Relaxed structures: P42/n Nb3Si(100) on R-3m MoB2(10-11)

2 cells of Nb3Si(100) on 5 of MoB2(10-11), with [001] along [3-52-1]; the film is strained by +3.5% and −3.6% in the plane and +0.3% along its normal. The learned potential PET-MAD placed the film on the substrate, for up to three pairs of terminations. DFT then relaxed up to 6 Å on each side of the interface, with the rest of the substrate held and the rest of the film rigid, and the same atoms of each slab alone.

The interface (100 B, 50 Mo, 72 Nb and 24 Si atoms), relaxed in r2SCAN+rVV10:
246
Lattice="-7.5237 -7.0224 0 7.5237 -7.0224 0 0 0 40.32" pbc="T T F"
B -1.506 -11.83 6.635
B 1.504 -11.83 6.635
B -3.011 -4.807 6.635
B -0.001 -4.807 6.635
B 3.008 -4.807 6.635
Mo -6.019 -7.036 6.749
Mo -3.01 -7.036 6.749
Mo 0 -7.036 6.749
Mo 3.009 -7.036 6.749
Mo 6.019 -7.036 6.749
B -0.002 -12.438 7.08
Mo -3.008 -10.237 7.055
Mo 0.001 -10.237 7.055
Mo 3.01 -10.237 7.055
B -4.516 -5.416 7.08
B -1.506 -5.416 7.08
B 1.503 -5.416 7.08
B 4.513 -5.416 7.08
Mo -1.504 -3.215 7.055
Mo 1.506 -3.215 7.055
B -4.513 -8.565 7.428
B -1.503 -8.565 7.428
B 1.506 -8.565 7.428
B 4.516 -8.565 7.428
B 0.001 -1.542 7.428
B -3.009 -8.462 8.435
B 0.001 -8.462 8.435
B 3.01 -8.462 8.435
B -1.504 -1.44 8.435
B 1.505 -1.44 8.435
B -0.001 -11.552 8.918
B -4.515 -4.529 8.918
B -1.506 -4.529 8.918
B 1.504 -4.529 8.918
B 4.513 -4.529 8.918
Mo 0 -13.779 9.155
Mo -4.514 -6.757 9.155
Mo -1.505 -6.757 9.155
Mo 1.505 -6.757 9.155
Mo 4.514 -6.757 9.155
Mo -1.504 -9.896 9.533
Mo 1.505 -9.896 9.533
Mo -3.009 -2.873 9.533
Mo 0.001 -2.873 9.533
Mo 3.01 -2.873 9.533
B -1.505 -12.097 9.819
B 1.504 -12.097 9.819
B -3.01 -5.075 9.819
B -0.001 -5.075 9.819
B 3.009 -5.075 9.819
B -6.019 -8.192 10.176
B -3.01 -8.192 10.176
B 0 -8.192 10.176
B 3.009 -8.192 10.176
B 6.019 -8.192 10.176
B -4.515 -8.127 11.055
B -1.505 -8.127 11.055
B 1.504 -8.127 11.055
B 4.514 -8.127 11.055
B 0 -1.105 11.055
B -1.505 -11.245 11.457
B 1.505 -11.245 11.457
B -3.009 -4.223 11.457
B 0 -4.223 11.457
B 3.01 -4.223 11.457
Mo -6.019 -6.419 11.731
Mo -3.009 -6.419 11.731
Mo 0 -6.419 11.731
Mo 3.01 -6.419 11.731
Mo 6.019 -6.419 11.731
Mo -3.009 -9.561 12.122
Mo 0 -9.561 12.122
Mo 3.01 -9.561 12.122
Mo -1.505 -2.538 12.122
Mo 1.505 -2.538 12.122
B 0 -11.757 12.396
B -4.514 -4.734 12.396
B -1.505 -4.734 12.396
B 1.505 -4.734 12.396
B 4.514 -4.734 12.396
B -4.514 -7.857 12.786
B -1.505 -7.857 12.786
B 1.505 -7.857 12.786
B 4.514 -7.857 12.786
B 0 -0.835 12.786
B -6.02 -7.797 13.64
B 3.009 -7.793 13.637
B 6.021 -7.798 13.639
B -3.006 -7.792 13.657
B -0.001 -7.793 13.66
B -3.006 -10.915 14.044
B -0.001 -10.914 14.039
B 3.018 -10.918 14.039
B -1.503 -3.906 14.053
B 1.5 -3.898 14.053
Mo -0.003 -13.109 14.296
Mo -4.503 -6.095 14.317
Mo -1.505 -6.099 14.337
Mo 1.505 -6.097 14.334
Mo 4.527 -6.082 14.299
Mo -4.508 -9.23 14.691
Mo -1.507 -9.219 14.721
Mo 1.509 -9.222 14.701
Mo 4.515 -9.233 14.693
Mo -0.011 -2.219 14.699
B 1.508 -11.418 14.945
B -1.505 -11.425 14.989
B -3.01 -4.412 14.989
B -0.007 -4.413 14.997
B 3.015 -4.408 14.976
B -6.036 -7.499 15.341
B 3.001 -7.513 15.335
B -2.998 -7.544 15.391
B -0.003 -7.526 15.396
B 6.036 -7.519 15.355
B -4.508 -7.46 16.22
B 4.525 -7.435 16.173
B -1.509 -7.45 16.292
B 1.505 -7.432 16.261
B -0.02 -0.379 16.252
B 1.519 -10.576 16.629
B -3.008 -3.574 16.647
B -0.01 -3.569 16.641
B 3.003 -3.581 16.636
B -1.483 -10.588 16.674
Mo -6.016 -5.758 16.812
Mo 3.016 -5.792 16.864
Mo 6.036 -5.762 16.869
Mo -3.021 -5.799 16.961
Mo 0.008 -5.76 16.986
Mo 1.459 -1.841 17.135
Mo 3.023 -8.897 17.162
Mo -3.009 -8.957 17.313
Mo 0.017 -8.855 17.258
Mo -1.522 -1.813 17.267
B -2.997 -11.161 17.481
B 0.033 -11.081 17.464
B 2.989 -11.114 17.536
B -1.556 -4.135 17.533
B 1.537 -4.081 17.538
B 4.497 -7.242 17.834
B -4.559 -7.285 17.953
B -1.517 -7.339 18.074
B 1.575 -7.256 18.051
B -6.126 -7.042 18.711
B 3.103 -7.305 18.908
B 0.08 -7.206 18.884
B 0.237 -1.213 18.859
B -3.091 -7.28 18.977
Nb -0.117 -3.352 19.136
Si 0.151 -12.254 19.215
Si 4.353 -8.979 19.414
Nb 1.726 -9.983 19.481
Nb -4.626 -5.538 19.495
Si -3.09 -10.739 19.612
Nb -1.5 -5.642 19.631
Nb 2.007 -5.324 19.588
Nb -4.896 -8.863 19.666
Nb 5.179 -6.276 19.659
B -1.181 -1.322 19.727
Nb -1.477 -8.656 20.117
Nb -6.871 -7.369 20.936
Si 0.518 -6.871 20.96
Nb -2.992 -3.869 21.139
Nb 2.831 -7.839 21.337
Nb -1.197 -11.241 21.426
Nb -3.559 -7.16 21.417
Nb 0.348 -4.03 21.654
Si 0.557 -9.344 21.944
Nb 5.504 -8.398 21.919
Nb 1.63 -11.9 22
Si 4.253 -5.78 22.074
Nb 3.085 -2.964 22.185
Nb -1.217 -6.23 22.574
Nb -1.921 -8.932 23.113
Nb 1.838 -5.55 23.077
Si 0.302 -1.834 23.09
Si -3.6 -5.278 23.177
Nb 2.857 -9.786 23.296
Nb 6.593 -6.282 23.329
Nb -5.404 -7.194 23.765
Nb -1.648 -3.599 23.815
Nb 4.363 -4.296 24.236
Nb 0.102 -10.79 24.262
Nb 0.572 -7.837 24.258
Nb 3.909 -7.305 24.303
Si -3.828 -8.906 24.952
Si -0.066 -5.395 24.952
Nb -2.35 -6.713 25.066
Nb 1.412 -3.202 25.066
Nb -4.598 -4.743 25.389
Nb -0.836 -1.232 25.389
Si 0.55 -13.085 25.522
Si 4.312 -9.574 25.522
Nb -1.428 -9.458 26.089
Nb 2.334 -5.947 26.089
Nb 1.818 -8.987 26.263
Nb 5.58 -5.476 26.263
Nb -5.106 -7.4 26.717
Nb -1.344 -3.889 26.717
Nb -0.376 -6.785 27.186
Nb 3.386 -3.274 27.186
Si -3.071 -5.747 27.334
Si 0.691 -2.236 27.334
Nb 0.798 -11.418 27.429
Nb 4.56 -7.907 27.429
Nb -0.09 -13.913 28.152
Nb 3.672 -10.402 28.152
Si 0.012 -9.048 28.244
Si 3.774 -5.536 28.244
Nb -2.683 -8.014 28.392
Nb 1.079 -4.503 28.392
Nb -1.684 -10.933 28.891
Nb 2.078 -7.421 28.891
Nb -4.927 -5.813 29.296
Nb -1.165 -2.301 29.296
Nb -5.368 -8.884 29.464
Nb -1.607 -5.373 29.464
Si 0.08 -12.301 30.169
Nb 1.485 -10.086 30.244
Si 3.842 -8.79 30.169
Nb 5.247 -6.575 30.244
Si -2.963 -9.412 30.556
Nb -0.677 -8.105 30.557
Si 0.799 -5.901 30.556
Nb 3.085 -4.594 30.557
Nb -6.799 -7.611 31.164
Nb -3.644 -7.025 31.215
Nb -3.037 -4.1 31.164
Nb 0.117 -3.514 31.215
Nb -1.47 -10.99 31.89
Nb 2.292 -7.479 31.89
Nb 1.697 -12.058 32.237
Nb 5.459 -8.547 32.237
Nb -4.724 -9.548 32.408
Nb -0.962 -6.037 32.408
Si 0.489 -9.345 32.663
Si 4.251 -5.834 32.663
Nb -2.287 -8.35 33.029
Nb 1.474 -4.839 33.029
Nb -0.615 -13.431 33.051
Nb 3.147 -9.92 33.051
Si -3.407 -5.515 33.47
Si 0.354 -2.004 33.47
Nb -5.252 -7.309 33.755
Nb -1.49 -3.797 33.755

The strained slab of P42/n Nb3Si(100) alone (72 Nb and 24 Si atoms), relaxed in r2SCAN+rVV10:
96
Lattice="-7.5237 -7.0224 0 7.5237 -7.0224 0 0 0 28" pbc="T T F"
Nb -4.938 -5.231 6.838
Nb -1.176 -1.72 6.838
Nb -5.343 -8.697 6.933
Nb -1.582 -5.186 6.933
Si -0.054 -12.172 7.04
Si 3.708 -8.661 7.04
Nb 1.434 -10.051 7.398
Nb 5.196 -6.539 7.398
Si -2.927 -9.195 7.718
Si 0.835 -5.684 7.718
Nb -0.709 -7.804 7.898
Nb 3.053 -4.293 7.898
Nb -6.85 -7.299 8.417
Nb -3.72 -6.825 8.435
Nb -3.088 -3.788 8.417
Nb 0.042 -3.314 8.435
Nb -1.506 -10.979 8.892
Nb 2.256 -7.467 8.892
Nb 1.567 -11.829 9.481
Nb 5.329 -8.317 9.481
Si 0.409 -9.317 9.616
Si 4.171 -5.806 9.616
Nb -4.78 -9.406 9.695
Nb -1.019 -5.895 9.695
Nb -2.083 -8.599 10.458
Si -3.564 -5.247 10.525
Nb 1.678 -5.088 10.458
Si 0.198 -1.735 10.525
Nb 2.762 -9.643 10.691
Nb 6.523 -6.132 10.691
Nb -5.42 -7.065 11.15
Nb -1.658 -3.554 11.15
Nb 0.518 -7.638 11.635
Nb 4.279 -4.127 11.635
Nb -0.042 -10.665 11.753
Nb 3.72 -7.154 11.753
Si -3.865 -8.753 12.354
Si -0.103 -5.242 12.354
Nb -2.387 -6.56 12.468
Nb 1.375 -3.049 12.468
Nb -4.635 -4.59 12.791
Nb -0.873 -1.079 12.791
Si 0.513 -12.932 12.925
Si 4.275 -9.421 12.925
Nb -1.465 -9.305 13.491
Nb 2.296 -5.794 13.491
Nb 1.781 -8.834 13.665
Nb 5.543 -5.323 13.665
Nb -5.143 -7.247 14.119
Nb -1.381 -3.736 14.119
Nb -4.175 -10.143 14.588
Nb -0.413 -6.632 14.588
Si -3.108 -5.594 14.737
Si 0.654 -2.083 14.737
Nb 0.761 -11.265 14.831
Nb 4.523 -7.754 14.831
Nb -0.127 -13.76 15.554
Nb 3.635 -10.249 15.554
Si -0.025 -8.895 15.646
Si 3.737 -5.384 15.646
Nb -2.72 -7.861 15.794
Nb 1.042 -4.35 15.794
Nb -1.721 -10.78 16.294
Nb 2.041 -7.269 16.294
Nb -4.964 -5.66 16.698
Nb -1.202 -2.149 16.698
Nb -5.405 -8.732 16.866
Nb -1.644 -5.22 16.866
Si 0.043 -12.148 17.571
Nb 1.448 -9.933 17.646
Si 3.805 -8.637 17.571
Nb 5.21 -6.422 17.646
Si -3 -9.259 17.958
Nb -0.714 -7.952 17.959
Si 0.762 -5.748 17.958
Nb 3.048 -4.441 17.959
Nb -6.836 -7.459 18.566
Nb -3.681 -6.873 18.617
Nb -3.075 -3.947 18.566
Nb 0.08 -3.361 18.617
Nb -1.507 -10.838 19.292
Nb 2.255 -7.326 19.292
Nb 1.66 -11.905 19.64
Nb 5.422 -8.394 19.64
Nb -4.761 -9.396 19.81
Nb -0.999 -5.884 19.81
Si 0.452 -9.193 20.066
Si 4.214 -5.681 20.066
Nb -2.324 -8.197 20.431
Nb 1.437 -4.686 20.431
Nb -0.652 -13.279 20.453
Nb 3.11 -9.768 20.453
Si -3.445 -5.362 20.872
Si 0.317 -1.851 20.872
Nb -5.289 -7.156 21.158
Nb -1.528 -3.645 21.158

The interface (100 B, 50 Mo, 72 Nb and 24 Si atoms), relaxed in r2SCAN+rVV10:
246
Lattice="-7.5237 -7.0224 0 7.5237 -7.0224 0 0 0 40.96" pbc="T T F"
B -4.511 -8.392 6.534
B -1.501 -8.392 6.534
B 1.508 -8.392 6.534
B 4.518 -8.392 6.534
B 0.004 -1.37 6.534
B -6.016 -8.347 7.071
B -3.006 -8.347 7.071
B 0.003 -8.347 7.071
B 3.013 -8.347 7.071
B 6.022 -8.347 7.071
Mo 0.001 -13.778 8.019
B -0.002 -11.488 7.971
Mo -4.513 -6.756 8.019
Mo -1.504 -6.756 8.019
Mo 1.506 -6.756 8.019
Mo 4.515 -6.756 8.019
B -4.516 -4.466 7.971
B -1.507 -4.466 7.971
B 1.503 -4.466 7.971
B 4.512 -4.466 7.971
Mo -4.512 -9.832 8.29
Mo -1.502 -9.832 8.29
Mo 1.507 -9.832 8.29
Mo -3.007 -2.809 8.29
Mo 0.003 -2.809 8.29
B -1.507 -12.101 8.48
B 1.503 -12.101 8.48
B -3.012 -5.078 8.48
B -0.002 -5.078 8.48
B 3.007 -5.078 8.48
B -6.019 -8.181 8.936
B -3.009 -8.181 8.936
B 0 -8.18 8.936
B 3.01 -8.18 8.936
B 6.019 -8.18 8.936
B -4.514 -8.125 9.811
B -1.504 -8.125 9.811
B 1.505 -8.125 9.811
B 4.514 -8.125 9.811
B 0 -1.102 9.811
B -1.506 -11.253 10.219
B 1.504 -11.253 10.219
B -3.01 -4.23 10.219
B -0.001 -4.23 10.219
B 3.009 -4.23 10.219
Mo -6.019 -6.426 10.508
Mo -3.01 -6.426 10.508
Mo 0 -6.426 10.508
Mo 3.009 -6.426 10.508
Mo 6.018 -6.426 10.508
Mo -3.008 -9.559 10.852
Mo 0.002 -9.559 10.852
Mo 3.011 -9.559 10.852
Mo -1.503 -2.537 10.852
Mo 1.506 -2.537 10.852
B -0.001 -11.769 11.14
B -4.515 -4.746 11.14
B -1.506 -4.746 11.14
B 1.504 -4.746 11.14
B 4.513 -4.746 11.14
B -4.515 -7.864 11.538
B -1.505 -7.864 11.538
B 1.504 -7.864 11.538
B 4.514 -7.864 11.538
B 0 -0.842 11.538
B -6.019 -7.8 12.401
B -3.009 -7.8 12.401
B 0 -7.8 12.401
B 3.01 -7.8 12.401
B 6.019 -7.8 12.401
B -3.009 -10.923 12.79
B 0 -10.923 12.79
B 3.01 -10.923 12.79
B -1.505 -3.9 12.79
B 1.505 -3.9 12.79
Mo 0 -13.119 13.064
Mo -4.514 -6.096 13.064
Mo -1.505 -6.096 13.064
Mo 1.505 -6.096 13.064
Mo 4.514 -6.096 13.064
Mo -4.514 -9.238 13.456
Mo -1.505 -9.238 13.456
Mo 1.505 -9.238 13.456
Mo 4.514 -9.238 13.456
Mo 0 -2.216 13.456
B -1.505 -11.434 13.73
B 1.505 -11.434 13.73
B -3.009 -4.412 13.73
B 0 -4.412 13.73
B 3.01 -4.412 13.73
B -6.022 -7.514 14.12
B -3.012 -7.517 14.119
B 0.002 -7.535 14.128
B 3.008 -7.54 14.131
B 6.021 -7.531 14.121
B -4.52 -7.451 14.991
B -1.505 -7.47 14.991
B 1.507 -7.487 15.011
B 4.516 -7.481 14.996
B 0.001 -0.433 14.997
B -0.005 -3.577 15.349
B 3.009 -3.578 15.342
B -1.5 -10.6 15.363
B 1.512 -10.6 15.397
B -3.023 -3.579 15.384
Mo 6.023 -5.775 15.649
Mo -6.026 -5.777 15.703
Mo -3.02 -5.772 15.675
Mo 0.009 -5.793 15.657
Mo 3.01 -5.79 15.657
Mo -3.015 -8.889 15.995
Mo -1.489 -1.866 16.024
Mo 1.493 -1.871 15.996
Mo 0.003 -8.896 16.062
Mo 3.013 -8.922 16.071
B 1.501 -4.099 16.217
B -3.025 -11.108 16.252
B -0.003 -11.104 16.319
B -1.502 -4.076 16.273
B 3.01 -11.121 16.361
B -4.535 -7.184 16.749
B -1.512 -7.229 16.726
B 4.529 -7.224 16.721
B 1.511 -7.261 16.769
B 0.011 -0.215 16.759
B -3.032 -7.135 17.63
B 6.046 -7.138 17.648
B -0.003 -7.163 17.7
B -6.031 -7.12 17.692
B 3.028 -7.135 17.681
B 1.509 -3.268 17.821
B -3.024 -10.264 17.866
B -1.497 -3.221 17.944
B -0.004 -10.242 17.959
B 3.017 -10.302 18.054
Mo 1.492 -5.479 18.149
Mo 4.572 -5.458 18.14
Mo -1.48 -5.444 18.132
Mo -0.062 -12.455 18.196
Mo -4.551 -8.684 18.424
Mo -4.465 -5.507 18.377
Mo 4.553 -8.618 18.52
B 0.041 -3.811 18.547
Mo -1.605 -8.541 18.57
B 2.935 -3.893 18.618
B -1.583 -10.805 18.687
Mo 1.549 -8.618 18.652
Mo 0.048 -1.6 18.656
B -2.957 -3.782 18.808
B 1.503 -10.916 18.916
Si 6.013 -6.977 20.063
Nb 3.257 -6.637 20.134
Nb 0.103 -6.814 20.158
Nb -3.307 -10.212 20.313
Si -2.436 -6.233 20.304
Nb -0.22 -10.16 20.384
Si 1.505 -2.747 20.489
Nb 0.867 -12.731 20.725
Nb -0.892 -3.977 20.658
Nb -4.639 -7.588 20.804
Si 2.222 -10.477 21.07
Nb 4.399 -9.15 21.095
Nb 1.901 -4.981 21.703
Nb -2.161 -11.98 21.785
Nb -1.794 -8.366 21.81
Nb 1.533 -8.17 21.994
Nb -0.162 -1.437 22.125
Nb -3.825 -5.143 22.261
Nb -0.825 -5.985 22.824
Nb -4.588 -9.527 22.869
Si -1.923 -3.417 22.948
Nb 4.135 -7.088 22.999
Si -5.772 -6.846 22.958
Nb 0.494 -10.825 23.09
Nb -0.678 -13.295 23.833
Si -2.132 -10.043 23.777
Nb 3.135 -9.832 23.837
Si 1.561 -6.395 23.865
Nb 0.409 -3.803 24.008
Nb -3.399 -7.352 24.067
Nb -0.282 -8.297 24.492
Nb 3.518 -4.789 24.47
Nb -1.812 -1.788 24.969
Nb -5.562 -5.338 25.054
Nb -2.37 -4.834 25.083
Nb 1.362 -1.32 25.065
Si 1.296 -9.963 25.689
Si 5.058 -6.452 25.689
Nb -0.988 -11.281 25.803
Nb 2.774 -7.77 25.803
Nb -3.235 -9.311 26.126
Nb 0.526 -5.8 26.126
Si -1.85 -7.119 26.26
Si 1.912 -3.608 26.26
Nb 3.696 -10.515 26.827
Nb 7.458 -7.004 26.827
Nb -4.343 -6.533 27.001
Nb -0.581 -3.021 27.001
Nb 0.018 -8.457 27.455
Nb 3.78 -4.945 27.455
Nb 0.986 -11.353 27.923
Nb 4.748 -7.842 27.923
Si -1.708 -10.315 28.072
Si 2.053 -6.804 28.072
Nb -5.363 -8.964 28.166
Nb -1.601 -5.452 28.166
Nb -2.489 -7.947 28.889
Nb 1.273 -4.436 28.889
Si -6.149 -6.594 28.981
Si -2.387 -3.082 28.981
Nb -1.32 -12.582 29.13
Nb 2.441 -9.071 29.13
Nb -4.083 -4.967 29.629
Nb -0.321 -1.456 29.629
Nb -3.565 -10.381 30.033
Nb 0.197 -6.87 30.033
Nb -0.244 -9.941 30.201
Nb 3.518 -6.43 30.201
Si -2.32 -6.336 30.907
Si 1.442 -2.824 30.907
Nb -4.676 -7.632 30.981
Nb -0.915 -4.121 30.981
Nb 0.685 -12.673 31.295
Si 2.161 -10.469 31.293
Nb 4.447 -9.162 31.295
Si 5.923 -6.958 31.293
Nb -1.675 -8.668 31.901
Nb 2.087 -5.157 31.901
Nb -2.282 -11.593 31.953
Nb 1.48 -8.082 31.953
Nb -3.87 -5.025 32.628
Nb -0.108 -1.514 32.628
Nb -4.464 -9.604 32.975
Nb -0.703 -6.092 32.975
Nb 0.4 -10.605 33.145
Nb 4.162 -7.094 33.145
Si -5.672 -6.891 33.401
Si -1.91 -3.38 33.401
Nb -0.925 -12.918 33.766
Nb 2.837 -9.407 33.766
Nb -3.014 -7.466 33.788
Nb 0.747 -3.955 33.788
Si -2.045 -10.083 34.207
Si 1.717 -6.572 34.207
Nb -0.128 -8.366 34.493
Nb 3.634 -4.854 34.493

The interface (100 B, 50 Mo, 72 Nb and 24 Si atoms), relaxed in r2SCAN+rVV10:
246
Lattice="-7.5237 -7.0224 0 7.5237 -7.0224 0 0 0 40.32" pbc="T T F"
B -1.506 -11.83 6.737
B 1.504 -11.83 6.737
B -3.011 -4.807 6.737
B -0.001 -4.807 6.737
B 3.008 -4.807 6.737
Mo -6.019 -7.036 6.851
Mo -3.01 -7.036 6.851
Mo 0 -7.036 6.851
Mo 3.009 -7.036 6.851
Mo 6.019 -7.036 6.851
B -0.002 -12.438 7.182
Mo -3.008 -10.237 7.157
Mo 0.001 -10.237 7.157
Mo 3.01 -10.237 7.157
B -4.516 -5.416 7.182
B -1.506 -5.416 7.182
B 1.503 -5.416 7.182
B 4.513 -5.416 7.182
Mo -1.504 -3.215 7.157
Mo 1.506 -3.215 7.157
B -4.513 -8.565 7.529
B -1.503 -8.565 7.529
B 1.506 -8.565 7.529
B 4.516 -8.565 7.529
B 0.001 -1.542 7.529
B -3.009 -8.462 8.537
B 0.001 -8.462 8.537
B 3.01 -8.462 8.537
B -1.504 -1.44 8.537
B 1.505 -1.44 8.537
B -0.001 -11.552 9.02
B -4.515 -4.529 9.02
B -1.506 -4.529 9.02
B 1.504 -4.529 9.02
B 4.513 -4.529 9.02
Mo 0 -13.779 9.257
Mo -4.514 -6.757 9.257
Mo -1.505 -6.757 9.257
Mo 1.505 -6.757 9.257
Mo 4.514 -6.757 9.257
Mo -1.504 -9.896 9.634
Mo 1.505 -9.896 9.634
Mo -3.009 -2.873 9.634
Mo 0.001 -2.873 9.634
Mo 3.01 -2.873 9.634
B -1.505 -12.097 9.92
B 1.504 -12.097 9.92
B -3.01 -5.075 9.92
B -0.001 -5.075 9.92
B 3.009 -5.075 9.92
B -6.019 -8.192 10.277
B -3.01 -8.192 10.277
B 0 -8.192 10.277
B 3.009 -8.192 10.277
B 6.019 -8.192 10.277
B -4.515 -8.127 11.156
B -1.505 -8.127 11.156
B 1.504 -8.127 11.156
B 4.514 -8.127 11.156
B 0 -1.105 11.156
B -1.505 -11.245 11.559
B 1.505 -11.245 11.559
B -3.009 -4.223 11.559
B 0 -4.223 11.559
B 3.01 -4.223 11.559
Mo -6.019 -6.419 11.832
Mo -3.009 -6.419 11.832
Mo 0 -6.419 11.832
Mo 3.01 -6.419 11.832
Mo 6.019 -6.419 11.832
Mo -3.009 -9.561 12.224
Mo 0 -9.561 12.224
Mo 3.01 -9.561 12.224
Mo -1.505 -2.538 12.224
Mo 1.505 -2.538 12.224
B 0 -11.757 12.498
B -4.514 -4.734 12.498
B -1.505 -4.734 12.498
B 1.505 -4.734 12.498
B 4.514 -4.734 12.498
B -4.514 -7.857 12.887
B -1.505 -7.857 12.887
B 1.505 -7.857 12.887
B 4.514 -7.857 12.887
B 0 -0.835 12.887
B 0.001 -7.799 13.745
B -6.019 -7.794 13.753
B -3.01 -7.805 13.751
B 3.011 -7.793 13.751
B 6.015 -7.797 13.751
B -3.006 -10.919 14.149
B -0.001 -10.925 14.141
B 3.013 -10.926 14.142
B -1.513 -3.901 14.147
B 1.508 -3.891 14.142
Mo -0.004 -13.119 14.413
Mo -4.502 -6.104 14.427
Mo -1.509 -6.102 14.415
Mo 1.507 -6.09 14.417
Mo 4.515 -6.095 14.432
Mo -4.519 -9.228 14.817
Mo -1.498 -9.231 14.797
Mo 1.508 -9.23 14.809
Mo 4.506 -9.226 14.815
Mo -0.008 -2.194 14.811
B 1.508 -11.447 15.049
B -1.502 -11.435 15.083
B -3.011 -4.418 15.083
B 0.003 -4.399 15.055
B 3.015 -4.4 15.067
B -6.022 -7.542 15.472
B -3.006 -7.547 15.47
B -0.002 -7.54 15.457
B 3.012 -7.532 15.477
B 6.007 -7.518 15.471
B 1.504 -7.422 16.344
B -0.021 -0.435 16.345
B -4.514 -7.491 16.363
B -1.499 -7.466 16.352
B 4.513 -7.454 16.37
B -1.479 -10.58 16.722
B 1.508 -10.607 16.667
B -3.035 -3.571 16.726
B -0.023 -3.565 16.726
B 3.032 -3.56 16.753
Mo -0.015 -5.789 16.944
Mo -6.019 -5.829 16.964
Mo -3.038 -5.805 16.998
Mo 3.032 -5.783 16.988
Mo 6.02 -5.755 17.029
Mo -2.978 -8.895 17.334
Mo 0.052 -8.85 17.32
Mo -1.507 -1.852 17.348
Mo 1.457 -1.918 17.326
Mo 2.991 -8.875 17.366
B 0.047 -11.164 17.54
B 3.002 -11.209 17.548
B -1.523 -4.142 17.519
B 1.539 -4.101 17.49
B -3.001 -11.114 17.615
B -1.517 -7.152 18.128
B 1.448 -7.059 18.115
B -0.035 -0.215 18.102
B -4.51 -7.491 18.191
B 4.463 -7.204 18.163
B -6.065 -7.312 18.885
B 2.919 -7.015 18.915
Si 1.651 -10.614 19.044
B -2.978 -7.33 19.012
B 5.968 -7.082 19.034
B -0.077 -6.697 19.018
Nb -1.314 -10.345 19.201
Nb -2.965 -3.502 19.215
Nb 0.036 -4.03 19.276
Nb -4.603 -5.729 19.561
Nb 4.543 -5.361 19.701
Nb 0.124 -12.625 19.771
Si -0.976 -1.803 19.847
Nb 1.36 -8.432 19.986
Si -1.193 -8.035 20.483
Si 2.308 -4.277 20.534
Nb 4.075 -8.064 20.581
Nb -2.283 -5.704 20.787
Nb 1.41 -1.717 20.773
Nb -3.283 -9.543 21.057
Nb 0.589 -6.221 21.297
Nb 2.743 -10.568 21.674
Nb 6.359 -7.084 21.803
Si -1.594 -11.518 21.941
Nb -1.453 -3.12 21.91
Nb -5.066 -6.493 22.121
Nb -0.096 -9.416 22.454
Si 2.232 -8.087 22.455
Nb 3.625 -5.803 22.457
Nb -2.27 -7.542 22.959
Nb 1.368 -3.951 22.962
Si -4.701 -8.83 23.067
Si -0.997 -5.318 23.112
Nb 0.689 -12.108 23.571
Nb 4.6 -8.673 23.589
Nb -3.454 -4.687 23.773
Nb 0.338 -1.15 23.788
Nb -2.759 -10.18 24.096
Nb 0.942 -6.595 24.218
Nb 1.904 -9.494 24.674
Nb 5.666 -5.983 24.674
Si -0.791 -8.456 24.823
Si 2.971 -4.945 24.823
Nb -4.446 -7.105 24.917
Nb -0.684 -3.593 24.917
Nb -1.571 -6.088 25.64
Nb 2.19 -2.577 25.64
Si 2.292 -11.757 25.732
Si 6.054 -8.245 25.732
Nb -0.403 -10.723 25.881
Nb 3.359 -7.212 25.881
Nb -6.956 -6.597 26.345
Nb -3.195 -3.086 26.345
Nb -2.594 -8.522 26.805
Nb 1.168 -5.011 26.805
Nb 0.653 -8.044 26.976
Nb 4.415 -4.533 26.976
Si -5.086 -7.928 27.546
Si -1.324 -4.417 27.546
Nb -3.697 -5.735 27.674
Nb 0.065 -2.224 27.674
Nb 1.571 -10.789 28
Nb 5.333 -7.278 28
Si -0.709 -12.113 28.112
Si 3.053 -8.602 28.112
Nb -0.802 -6.684 28.711
Nb 2.959 -3.173 28.711
Nb -1.347 -9.718 28.808
Nb 2.415 -6.206 28.808
Nb -6.674 -6.769 29.294
Nb -2.912 -3.258 29.294
Nb -3.6 -7.696 29.773
Nb 0.162 -4.185 29.773
Si -4.763 -5.088 29.913
Si -1.001 -1.577 29.913
Nb 1.272 -8.755 30.016
Nb 5.034 -5.244 30.016
Nb 0.216 -11.433 30.757
Si -1.244 -8.067 30.846
Nb 3.978 -7.921 30.757
Si 2.517 -4.556 30.846
Nb -2.374 -5.515 30.971
Nb 1.388 -2.004 30.971
Nb -3.065 -9.93 31.553
Nb 0.697 -6.418 31.553
Nb 2.912 -10.502 31.956
Nb 6.673 -6.991 31.956
Nb -5.225 -6.487 32.042
Nb -1.463 -2.975 32.042
Nb -0.116 -9.517 32.634
Nb 3.646 -6.006 32.634
Si -1.625 -11.662 32.758
Si 2.137 -8.151 32.758
Nb -2.265 -7.263 33.052
Nb 1.497 -3.752 33.052
Si -4.514 -8.698 33.315
Si -0.752 -5.187 33.315
Nb 0.853 -12.069 33.513
Nb 4.615 -8.558 33.513
Nb -3.33 -4.854 33.626
Nb 0.432 -1.343 33.626
